Relaxed surfaces of BaHf6N8 (P2/c)

Miller indices refer to the conventional cell with roughly a = 11.9 Å, b = 6.4 Å, c = 5.6 Å, beta = 99.1°. A slab's termination, or an adsorbate's site, needn't be the most stable one. Unless it was free, the lattice is the bulk crystal's, which may come from another functional.

A (100) slab with Ba2 beyond the crystal's formula (6 Ba, 24 Hf and 32 N atoms), relaxed in r2SCAN+rVV10:
62
Lattice="8.5051 0 0 1.2016 8.4198 0 0 0 27.59" pbc="T T F"
Ba 4.97 0.401 8.09
Ba 0.521 0.928 8.107
Ba 5.032 4.882 8.101
N 6.974 0.535 10.022
N 5.751 6.851 10.036
N 3.971 1.542 10.136
N 0.888 2.565 10.071
N 6.315 3.715 10.077
N 3.397 4.747 10.082
N 8.799 5.796 10.126
N 2.698 7.945 10.085
Hf 1.516 4.373 10.912
Hf 7.552 2.299 11.03
Hf 6.994 5.454 11.02
Hf 3.921 6.534 11.041
Hf 9.38 7.536 11.042
Hf 2.153 1.238 11.128
Hf 4.537 3.297 11.121
Hf 5.171 0.165 11.271
N 0.275 0.861 12.515
N 5.787 1.937 12.508
N 2.723 3.003 12.489
N 8.198 4.037 12.473
N 5.153 5.119 12.536
N 2.133 6.134 12.5
N 7.59 7.174 12.514
N 4.52 8.223 12.522
Hf 7 0.552 13.814
Hf 3.948 1.567 13.835
Hf 0.906 2.643 13.755
Hf 6.359 3.658 13.776
Hf 3.307 4.72 13.781
Hf 8.796 5.795 13.759
Hf 5.765 6.835 13.831
Hf 2.748 7.91 13.809
N 5.161 0.173 15.117
N 2.131 1.206 15.101
N 7.572 2.273 15.082
N 4.578 3.348 15.075
N 1.535 4.407 15.068
N 6.97 5.455 15.076
N 3.922 6.496 15.09
N 9.407 7.511 15.054
Hf 8.187 4.044 16.319
Hf 0.316 0.913 16.469
Hf 2.7 2.972 16.462
Hf 5.18 5.094 16.548
Hf 2.134 6.096 16.549
Hf 5.806 1.911 16.56
Hf 7.566 7.176 16.57
Hf 4.539 8.257 16.678
N 7.043 0.495 17.513
N 3.966 1.644 17.519
N 0.883 2.668 17.454
N 3.357 4.684 17.505
N 5.761 6.834 17.464
N 2.658 7.883 17.508
N 6.384 3.675 17.569
N 8.809 5.779 17.554
Ba 4.332 3.282 19.483
Ba 8.388 3.809 19.5
Ba 9.528 7.747 19.489

A (100) slab (2 Ba, 12 Hf and 16 N atoms), relaxed in r2SCAN+rVV10:
30
Lattice="5.573 0 0 0 6.4248 0 0 0 27.59" pbc="T T F"
Ba 5.156 0.819 8.182
N 1.342 0.802 10.101
N 4.217 2.347 10.072
N 4.216 5.686 10.068
N 1.393 4.015 10.157
Hf 3.279 4.014 10.909
Hf 3.216 0.807 11.074
Hf 0.488 2.436 11.109
Hf 0.484 5.596 11.086
N 5.104 0.799 12.544
N 2.34 2.407 12.5
N 5.075 4.019 12.504
N 2.337 5.623 12.516
Hf 1.384 0.811 13.817
Hf 4.154 2.417 13.792
Hf 1.419 4.008 13.798
Hf 4.189 5.614 13.773
N 0.469 5.625 15.046
N 3.236 0.802 15.074
N 0.498 2.406 15.086
N 3.233 4.017 15.09
Hf 5.088 0.829 16.504
Hf 5.085 3.989 16.481
Hf 2.357 5.617 16.516
Hf 2.294 2.411 16.681
N 4.18 2.41 17.433
N 1.357 0.739 17.522
N 1.356 4.078 17.518
N 4.231 5.623 17.489
Ba 0.417 5.606 19.408

A (100) slab with Ba5Hf4N8 beyond the crystal's formula (12 Ba, 46 Hf and 64 N atoms), relaxed in r2SCAN+rVV10:
122
Lattice="8.5051 0 0 1.2016 8.4198 0 0 0 39.38" pbc="T T F"
Ba 0.488 0.421 8.087
Ba 5.401 1.659 8.111
Ba 5.588 5.533 8.112
Ba 1.476 4.419 8.63
N 3.676 4.812 9.841
N 0.841 2.295 9.854
N 6.947 0.556 10.05
N 6.384 3.667 10.018
N 8.622 5.977 9.963
N 3.991 1.579 10.13
N 2.705 7.877 10.127
N 5.755 6.842 10.199
Hf 2.131 1.283 11.043
Hf 7.663 2.303 10.98
Hf 4.498 3.408 11.043
Hf 3.882 6.447 11.03
Hf 5.176 0.133 11.134
Hf 7.085 5.396 11.097
Hf 9.376 7.445 11.082
N 0.303 0.891 12.534
N 5.146 5.066 12.539
N 7.594 7.205 12.527
N 5.773 1.919 12.575
N 2.791 2.912 12.555
N 8.103 3.996 12.561
N 2.157 6.226 12.581
N 4.546 8.258 12.562
Hf 0.923 2.699 13.716
Hf 3.268 4.744 13.736
Hf 8.818 5.763 13.744
Hf 7.021 0.529 13.805
Hf 3.965 1.573 13.807
Hf 6.347 3.668 13.8
Hf 5.761 6.8 13.803
Hf 2.744 7.923 13.796
N 5.189 0.169 15.083
N 2.127 1.233 15.08
N 7.588 2.27 15.069
N 4.55 3.334 15.074
N 1.523 4.386 15.09
N 6.967 5.432 15.089
N 3.935 6.493 15.077
N 9.417 7.551 15.07
Hf 2.704 2.995 16.489
Hf 8.206 4.065 16.46
Hf 2.13 6.111 16.519
Hf 7.566 7.185 16.509
Hf 4.544 8.257 16.522
Hf 0.331 0.869 16.557
Hf 5.791 1.905 16.575
Hf 5.174 5.064 16.559
N 7.024 0.517 17.539
N 3.943 1.592 17.46
N 0.897 2.639 17.462
N 6.376 3.648 17.54
N 3.366 4.734 17.542
N 8.796 5.802 17.47
N 5.751 6.849 17.473
N 2.727 7.868 17.537
Ba 7.934 2.729 19.679
Ba 4.077 3.034 19.701
Ba 4.235 6.878 19.698
Ba 8.978 7.305 19.682
N 8.645 1.029 21.838
N 5.635 2.115 21.84
N 4.987 5.246 21.841
N 1.981 6.315 21.843
N 2.609 3.124 21.918
N 8.068 4.171 21.921
N 7.462 7.334 21.907
N 4.417 8.38 21.91
Hf 6.837 0.699 22.821
Hf 6.221 3.858 22.805
Hf 3.176 4.894 22.823
Hf 3.805 1.698 22.92
Hf 0.802 2.767 22.892
Hf 8.669 5.926 22.858
Hf 5.647 6.998 22.871
Hf 2.578 8.072 22.861
N 5.045 0.331 24.291
N 1.984 1.377 24.29
N 7.461 2.429 24.307
N 4.423 3.493 24.311
N 1.379 4.53 24.3
N 6.822 5.594 24.297
N 3.796 6.631 24.31
N 9.278 7.69 24.303
Hf 3.193 0 25.636
Hf 0.238 1.019 25.644
Hf 5.664 2.095 25.58
Hf 8.046 4.19 25.573
Hf 4.991 5.234 25.575
Hf 1.963 6.26 25.584
Hf 7.452 7.383 25.577
Hf 2.583 3.063 25.664
N 6.865 0.697 26.841
N 3.908 1.767 26.819
N 0.715 2.851 26.825
N 6.239 3.844 26.805
N 3.203 4.872 26.846
N 8.667 5.925 26.818
N 2.551 7.957 26.799
N 5.619 6.977 26.853
Hf 6.835 5.63 28.246
Hf 4.926 0.367 28.283
Hf 7.513 2.355 28.337
Hf 1.375 4.48 28.337
Hf 3.837 6.738 28.298
Hf 9.331 7.735 28.35
Hf 4.349 3.46 28.4
N 7.457 7.34 29.181
N 8.021 4.184 29.25
N 5.064 5.207 29.33
N 2.003 6.306 29.253
N 5.627 2.096 29.362
N 4.591 8.206 29.417
N 8.335 0.951 29.539
N 2.666 3.468 29.527
Ba 2.03 1.344 30.75
Ba 6.423 0.23 31.268
Ba 6.61 4.104 31.269
Ba 3.018 5.342 31.293
